Relaxed point defects in S8CH4 (Imm2)

Each is one defect in a periodic cell, named by the atoms that it adds and removes. Nearby atoms may have rearranged, and its site needn't be the most stable one. Unless it was free, the lattice is the bulk crystal's, which may come from another functional.

P in place of one S atom (C4H16PS31, charge -1), relaxed in r2SCAN+rVV10:
52
Lattice="0 8.5279 7.2198 0 -8.5279 7.2198 8.6531 0 7.2198" pbc="T T T"
H 0.023 0.878 2.922
C 0.011 -0.005 3.561
H 0.903 -0.011 4.188
H 4.317 -3.365 6.546
H 4.326 3.373 6.543
S 0.036 -2.328 6.613
S 6.256 -0.006 6.741
S 0.019 6.192 6.704
S 2.46 0.015 6.756
S 1.708 -1.656 7.624
S 1.578 1.747 7.642
S 1.646 -6.846 7.653
S 7.007 -1.661 7.682
S 6.974 1.674 7.663
S 1.681 6.873 7.691
H 3.44 -4.261 7.806
H 3.427 4.249 7.797
H 0.001 -0.892 10.147
H 8.643 -0.903 10.162
S 4.318 -6.589 10.275
S 6.707 -4.257 10.328
S 4.306 -1.934 10.277
S 4.363 1.94 10.285
S 1.95 4.261 10.343
S 4.327 6.594 10.284
S 1.919 -4.275 10.362
S 6.738 4.267 10.361
C -0.001 -0.002 10.776
S 2.657 -5.939 11.296
S 5.984 -5.925 11.269
S 2.649 -2.6 11.286
S 5.976 -2.59 11.269
S 2.689 2.592 11.265
S 6.019 2.602 11.318
S 2.672 5.928 11.298
S 5.998 5.941 11.273
H 0.889 0.001 11.407
H 7.784 0.025 11.423
H 4.322 -3.374 13.767
P 8.575 2.416 13.829
H 4.33 3.383 13.76
S 8.633 -6.191 13.878
S 6.162 -0.079 13.962
S 2.396 0.014 13.96
C 4.321 -4.266 14.394
C 4.326 4.271 14.392
S 6.975 -1.729 14.815
S 6.957 1.664 14.885
H 5.207 -4.261 15.029
H 5.22 4.266 15.015
H 8.651 0.881 17.357
H 7.764 -0.003 18.627

P in place of one S atom (C4H16PS31, atomic moments summing to 0.5 μB), loosely relaxed in r2SCAN+rVV10:
52
Lattice="0 8.5279 7.2198 0 -8.5279 7.2198 8.6531 0 7.2198" pbc="T T T"
H 0.039 0.846 2.867
C 0.02 -0.034 3.512
H 0.914 -0.047 4.136
S 0.074 -2.08 6.528
H 4.299 -3.352 6.554
H 4.364 3.367 6.557
S 6.294 -0.087 6.726
S 0.063 6.12 6.695
S 2.519 0.212 6.866
S 1.718 -1.512 7.628
S 1.643 -6.864 7.654
S 7.035 -1.745 7.664
S 6.971 1.598 7.675
S 1.57 1.825 7.741
S 1.707 6.848 7.683
H 3.417 -4.253 7.813
H 3.46 4.248 7.813
H 0.002 -0.889 10.144
H 8.642 -0.934 10.117
S 4.319 -6.599 10.327
S 4.294 -1.936 10.261
S 4.392 1.921 10.304
S 4.302 6.584 10.271
S 1.912 -4.272 10.358
S 6.699 -4.258 10.371
S 1.956 4.216 10.364
S 6.745 4.295 10.354
S 2.653 -5.923 11.31
S 5.975 -5.919 11.326
S 2.636 -2.59 11.273
S 5.957 -2.576 11.268
S 2.715 2.557 11.291
S 6.039 2.624 11.302
S 2.661 5.898 11.292
S 5.983 5.962 11.261
H 0.885 0 11.409
H 7.791 0.002 11.371
P 8.569 2.044 13.693
H 4.338 -3.382 13.77
H 4.31 3.398 13.765
S 8.615 -6.211 13.901
S 2.381 -0.003 13.943
S 6.108 0.031 14.066
C 4.35 -4.269 14.405
C 4.305 4.284 14.401
S 7.036 -1.628 14.821
H 5.238 -4.254 15.037
S 6.924 1.708 14.953
H 5.195 4.285 15.029
H 8.641 0.889 17.371
C 8.649 -0.003 17.999
H 7.761 -0.013 18.631

P in place of one S atom (C4H16PS31, charge +1), loosely relaxed in r2SCAN+rVV10:
52
Lattice="0 8.5279 7.2198 0 -8.5279 7.2198 8.6531 0 7.2198" pbc="T T T"
H 0.686 -0.657 2.563
C 0.202 -0.39 3.503
H 0.155 0.698 3.588
H 0.781 -0.801 4.33
H 3.509 3.555 6.242
S 0.33 5.718 6.53
H 4.028 -3.027 6.693
S 0.056 -6.771 6.776
S 1.753 0.788 6.836
S 6.455 -0.737 6.905
H 3.403 -4.659 7.058
H 4.383 2.287 7.143
C 4.057 3.328 7.157
C 3.547 -3.651 7.449
S 0.976 -1.008 7.399
S 2.106 6.36 7.358
H 2.575 -3.23 7.712
S 7.161 0.938 7.842
S 0.702 2.159 8.001
H 3.42 3.504 8.025
H 4.165 -3.688 8.347
S 4.448 6.712 9.683
S 2.201 -5.396 10.091
H 0.636 -0.654 10.103
S 5.171 2.147 10.197
S 5.251 -6.67 10.314
S 6.947 3.15 10.488
H 7.841 -0.796 10.742
S 3.472 -2.325 10.788
S 2.559 4.177 10.776
C 0.387 0.082 10.869
S 3.337 -6.826 11.014
S 6.514 -3.632 11.018
H 1.259 0.707 11.077
S 3.299 6.035 11.22
S 2.061 -3.733 11.282
S 6.391 -5.585 11.628
S 3.798 2.758 11.583
H 0.087 -0.431 11.783
S 5.103 -2.521 12.006
S 6.275 1.564 13.611
P 8.239 2.842 13.588
S 2.59 -0.398 13.667
S 7.715 -1.196 13.875
H 4.934 -4.555 14.443
S 6.444 3.469 14.464
S 1.841 1.141 14.797
S 6.573 0.015 15.036
S 7.445 6.231 15.013
S 7.091 -3.794 16.416
S 6.424 -2.121 17.394
H 8.219 0.706 17.736
